Relaxed surfaces of InNaSb4 (F222)

Miller indices refer to the conventional cell with roughly a = 12.4 Å, b = 12.1 Å, c = 5.3 Å. A slab's termination, or an adsorbate's site, needn't be the most stable one. Unless it was free, the lattice is the bulk crystal's, which may come from another functional.

A (010) slab (4 In, 4 Na and 16 Sb atoms), relaxed in r2SCAN+rVV10 with the first 10 atoms held:
24
Lattice="6.5202 0 0 -2.2944 9.6101 0 0 0 27.8835" pbc="T T F"
Sb 2.355 1.08 11.939
Sb -0.242 3.725 11.939
Sb 4.468 5.885 11.939
Sb 1.871 8.53 11.939
Na 4.317 2.403 13.942
Na -0.091 7.208 13.942
Sb 4.667 0.063 15.945
Sb 3.966 4.742 15.945
Sb 0.26 4.868 15.945
Sb -0.442 9.547 15.945
Na 3.26 0 7.723
Sb 2.944 2.402 9.446
Sb 5.759 2.518 9.375
Sb -1.533 7.092 9.375
Sb 1.282 7.208 9.446
In 0 0 10.635
In 2.113 4.805 10.749
In 1.181 2.44 17.213
In 3.045 7.17 17.213
Sb 5.297 1.403 18.425
Sb -1.072 8.207 18.425
Sb 3.495 3.556 18.521
Sb 0.731 6.054 18.521
Na 3.26 0 20.088

A (010) slab (4 In, 4 Na and 16 Sb atoms), relaxed in r2SCAN+rVV10:
24
Lattice="5.2491 0 0 0 11.9373 0 0 0 27.8835" pbc="T T F"
Na 1.312 8.953 7.787
Sb 2.023 1.774 9.366
Sb 0.602 4.195 9.366
Sb 4.474 7.655 9.459
Sb 3.399 10.251 9.459
In 0.085 0.12 10.676
In 2.539 5.849 10.676
Sb 3.309 1.725 11.939
Sb 4.564 4.244 11.939
Sb 0.697 7.689 11.931
Sb 1.927 10.217 11.931
Na 3.937 8.953 13.932
Na 1.312 2.984 13.952
Sb 1.94 7.694 15.944
Sb 0.685 10.212 15.944
Sb 4.552 1.721 15.953
Sb 3.322 4.248 15.953
In 5.164 6.089 17.207
In 2.71 11.817 17.207
Sb 0.775 1.687 18.424
Sb 1.85 4.282 18.424
Sb 3.226 7.743 18.517
Sb 4.647 10.163 18.517
Na 3.937 2.984 20.097

A (010) slab (2 In, 2 Na and 8 Sb atoms), relaxed in r2SCAN+rVV10 with the first 4 atoms held:
12
Lattice="5.2491 0 0 -2.6245 5.9686 0 0 0 25.8806" pbc="T T F"
Na 1.312 2.984 11.939
Sb -0.688 1.721 13.942
Sb 3.313 4.247 13.942
In 2.625 0 15.205
Sb 2.003 1.76 7.847
Sb 0.622 4.208 7.847
In 0 0 8.915
Sb 3.413 1.662 10.366
Sb -0.788 4.306 10.366
Sb 0.731 1.692 16.515
Sb 1.893 4.277 16.515
Na -1.312 2.984 18.178
